Relaxed surfaces of Ca2SiO4 (P-3m1)

Miller indices refer to the conventional cell with roughly a = 5.5 Å, c = 6.6 Å. A slab's termination, or an adsorbate's site, needn't be the most stable one. Unless it was free, the lattice is the bulk crystal's, which may come from another functional.

A (10-10) slab (24 Ca, 48 O and 12 Si atoms), relaxed in r2SCAN with the first 32 atoms held:
84
Lattice="6.7597 0 0 0 11.1235 0 0 0 29.4698" pbc="T T F"
Ca 0 2.781 12.327
Ca 3.38 2.781 12.327
Ca 0 8.343 12.327
Ca 3.38 8.343 12.327
O 1.4 1.3 13.181
O 1.4 4.261 13.181
O 1.4 6.862 13.181
O 1.4 9.823 13.181
Si 2.046 0 13.932
O 3.634 0 13.932
Ca 5.718 0 13.932
Si 2.046 5.562 13.932
O 3.634 5.562 13.932
Ca 5.718 5.562 13.932
O 5.36 2.781 14.036
O 5.36 8.343 14.036
O 1.4 0 15.434
O 1.4 5.562 15.434
Ca 1.041 2.781 15.538
O 3.126 2.781 15.538
Si 4.714 2.781 15.538
Ca 1.041 8.343 15.538
O 3.126 8.343 15.538
Si 4.714 8.343 15.538
O 5.36 1.481 16.288
O 5.36 4.081 16.288
O 5.36 7.042 16.288
O 5.36 9.643 16.288
Ca 0 0 17.143
Ca 3.38 0 17.143
Ca 0 5.562 17.143
Ca 3.38 5.562 17.143
Ca 0.275 0.317 7.798
O 6.727 2.653 8.278
O 2.62 3.656 8.317
O 0.667 9.322 8.297
Ca 2.97 5.877 8.351
O 3.225 8.18 8.415
O 1.968 1.156 8.894
Si 1.446 2.717 8.974
Ca 5.446 8.172 9.012
O 5.316 0.179 9.136
Ca 4.562 2.465 9.085
Si 1.752 8.387 9.096
O 5.07 5.815 9.162
O 1.053 6.895 9.153
O 1.402 3.158 10.573
Si 4.74 5.475 10.714
O 1.82 8.936 10.652
Si 5.018 11.057 10.715
Ca 1.625 0.094 10.915
Ca 1.12 5.49 10.942
O 4.922 3.858 11.045
O 3.241 6.027 10.958
O 4.957 9.426 11.037
O 3.742 0.886 11.086
O 6.211 0.511 11.666
O 5.794 6.269 11.707
O 0.966 2.074 17.763
O 0.549 7.832 17.803
O 1.837 4.485 18.425
O 3.017 7.456 18.384
O 1.803 10.04 18.433
O 3.519 2.316 18.512
Ca 5.64 2.853 18.528
Ca 5.135 8.248 18.554
Si 2.02 2.867 18.756
Si 1.742 8.409 18.755
O 4.94 10.53 18.818
O 5.358 5.185 18.897
O 5.707 1.448 20.317
O 1.69 2.527 20.308
O 1.444 8.164 20.334
Ca 2.198 5.877 20.384
Si 5.008 11.079 20.374
Ca 1.313 0.171 20.458
Si 5.313 5.626 20.496
O 4.792 7.187 20.576
O 3.534 0.163 21.055
Ca 3.789 2.466 21.119
O 4.139 4.687 21.152
O 0.033 5.69 21.192
O 6.093 10.144 21.173
Ca 6.485 8.025 21.672

A (10-10) slab (12 Ca, 24 O and 6 Si atoms), relaxed in r2SCAN with the first 22 atoms held:
42
Lattice="5.5617 0 0 0 6.7597 0 0 0 30.8673" pbc="T T F"
Si 0 2.046 12.223
O 0 3.634 12.223
Ca 0 5.718 12.223
O 2.781 5.36 12.327
O 0 1.4 13.724
Ca 2.781 1.041 13.828
O 2.781 3.126 13.828
Si 2.781 4.714 13.828
O 1.481 5.36 14.579
O 4.081 5.36 14.579
Ca 0 0 15.434
Ca 0 3.38 15.434
O 1.481 1.4 16.288
O 4.081 1.4 16.288
Si 2.781 2.046 17.039
O 2.781 3.634 17.039
Ca 2.781 5.718 17.039
O 0 5.36 17.143
O 2.781 1.4 18.541
Ca 0 1.041 18.645
O 0 3.126 18.645
Si 0 4.714 18.645
O 0 3.799 8.203
O 0 6.623 8.605
Ca 0 1.909 9.159
Si 0 5.087 9.153
O 1.295 4.988 10.181
O 4.267 4.988 10.181
Ca 2.781 6.574 10.288
Ca 2.781 3.501 11.131
O 1.314 1.462 11.383
O 4.248 1.462 11.383
O 1.314 5.298 19.484
O 4.248 5.298 19.484
Ca 2.781 3.259 19.737
Ca 2.781 0.185 20.579
O 1.295 1.771 20.687
O 4.267 1.771 20.687
Si 0 1.673 21.714
Ca 0 4.85 21.709
O 0 0.137 22.262
O 0 2.96 22.664
